Relaxed structures: KSnH

In KSnH, every K atom was replaced by Li, Na or Cs. Each began in the structure of KSnH, and the atoms and the lattice relaxed within its symmetry.

KSnH (P21/m), relaxed in PBEsol (VASP):
{"group": "P2_1/m", "cell": {"a": 5.285, "b": 4.601, "c": 7.048, "beta": 111.65}, "sites": [["H", "2e", 0.2047, 0.25, 0.1236], ["K", "2e", 0.1252, 0.75, 0.2871], ["Sn", "2e", 0.4424, 0.75, 0.8577]]}

KSnH (P21/m), relaxed in BEEF-vdW (VASP):
{"group": "P2_1/m", "cell": {"a": 5.624, "b": 4.727, "c": 7.204, "beta": 112.53}, "sites": [["H", "2e", 0.2273, 0.25, 0.1326], ["K", "2e", 0.1205, 0.75, 0.2815], ["Sn", "2e", 0.4389, 0.75, 0.8545]]}

KSnH (P21/m), relaxed in r2SCAN (GPAW):
{"group": "P2_1/m", "cell": {"a": 5.409, "b": 4.618, "c": 7.103, "beta": 112.06}, "sites": [["H", "2e", 0.2145, 0.25, 0.1253], ["K", "2e", 0.1225, 0.75, 0.2845], ["Sn", "2e", 0.444, 0.75, 0.8576]]}

KSnH (P21/m), relaxed in vdW-DF (SIESTA):
{"group": "P2_1/m", "cell": {"a": 5.66, "b": 4.762, "c": 7.188, "beta": 112.75}, "sites": [["H", "2e", 0.2264, 0.25, 0.1367], ["K", "2e", 0.1196, 0.75, 0.2812], ["Sn", "2e", 0.4365, 0.75, 0.8516]]}

LiSnH (P21/m), relaxed in PBEsol (VASP):
{"group": "P2_1/m", "cell": {"a": 4.535, "b": 4.36, "c": 5.187, "beta": 108.97}, "sites": [["H", "2e", 0.1379, 0.25, 0.1645], ["Li", "2e", 0.0658, 0.75, 0.2353], ["Sn", "2e", 0.4384, 0.75, 0.7937]]}

LiSnH (P21/m), relaxed in BEEF-vdW (VASP):
{"group": "P2_1/m", "cell": {"a": 4.812, "b": 4.488, "c": 5.43, "beta": 113.38}, "sites": [["H", "2e", 0.1579, 0.25, 0.1442], ["Li", "2e", 0.1112, 0.75, 0.2199], ["Sn", "2e", 0.4279, 0.75, 0.7941]]}

LiSnH (P21/m), relaxed in r2SCAN (GPAW):
{"group": "P2_1/m", "cell": {"a": 4.691, "b": 4.409, "c": 5.395, "beta": 111.42}, "sites": [["H", "2e", 0.1568, 0.25, 0.1545], ["Li", "2e", 0.0676, 0.75, 0.2463], ["Sn", "2e", 0.4381, 0.75, 0.8036]]}

LiSnH (P21/m), relaxed in vdW-DF (SIESTA):
{"group": "P2_1/m", "cell": {"a": 4.988, "b": 4.583, "c": 5.586, "beta": 114.96}, "sites": [["H", "2e", 0.1628, 0.25, 0.1375], ["Li", "2e", 0.1155, 0.75, 0.2273], ["Sn", "2e", 0.4293, 0.75, 0.7991]]}

NaSnH (P21/m), relaxed in PBEsol (VASP):
{"group": "P2_1/m", "cell": {"a": 4.862, "b": 4.541, "c": 6.034, "beta": 109.89}, "sites": [["H", "2e", 0.173, 0.25, 0.147], ["Na", "2e", 0.0995, 0.75, 0.2771], ["Sn", "2e", 0.442, 0.75, 0.8334]]}

NaSnH (P21/m), relaxed in BEEF-vdW (VASP):
{"group": "P2_1/m", "cell": {"a": 5.108, "b": 4.621, "c": 6.171, "beta": 111.64}, "sites": [["H", "2e", 0.1883, 0.25, 0.1466], ["Na", "2e", 0.1003, 0.75, 0.2679], ["Sn", "2e", 0.4383, 0.75, 0.829]]}

NaSnH (P21/m), relaxed in vdW-DF (SIESTA):
{"group": "P2_1/m", "cell": {"a": 5.238, "b": 4.648, "c": 6.282, "beta": 112.87}, "sites": [["H", "2e", 0.1924, 0.25, 0.1466], ["Na", "2e", 0.102, 0.75, 0.2697], ["Sn", "2e", 0.4366, 0.75, 0.8278]]}

CsSnH (P21/m), relaxed in PBEsol (VASP):
{"group": "P2_1/m", "cell": {"a": 5.683, "b": 4.7, "c": 7.765, "beta": 110.85}, "sites": [["Cs", "2e", 0.1579, 0.75, 0.2939], ["H", "2e", 0.1172, 0.75, 0.8972], ["Sn", "2e", 0.4232, 0.75, 0.8738]]}

CsSnH (P21/m), relaxed in BEEF-vdW (VASP):
{"group": "P2_1/m", "cell": {"a": 6.137, "b": 4.86, "c": 7.977, "beta": 111.83}, "sites": [["Cs", "2e", 0.1569, 0.75, 0.2878], ["H", "2e", 0.1341, 0.75, 0.8863], ["Sn", "2e", 0.426, 0.75, 0.8716]]}

CsSnH (P21/m), relaxed in r2SCAN (GPAW):
{"group": "P2_1/m", "cell": {"a": 5.887, "b": 4.738, "c": 7.885, "beta": 111.17}, "sites": [["Cs", "2e", 0.1583, 0.75, 0.2921], ["H", "2e", 0.1283, 0.75, 0.8954], ["Sn", "2e", 0.4229, 0.75, 0.875]]}

CsSnH (P21/m), relaxed in vdW-DF (SIESTA):
{"group": "P2_1/m", "cell": {"a": 6.129, "b": 4.904, "c": 7.903, "beta": 111.84}, "sites": [["Cs", "2e", 0.1583, 0.75, 0.29], ["H", "2e", 0.1285, 0.75, 0.8801], ["Sn", "2e", 0.4278, 0.75, 0.8683]]}
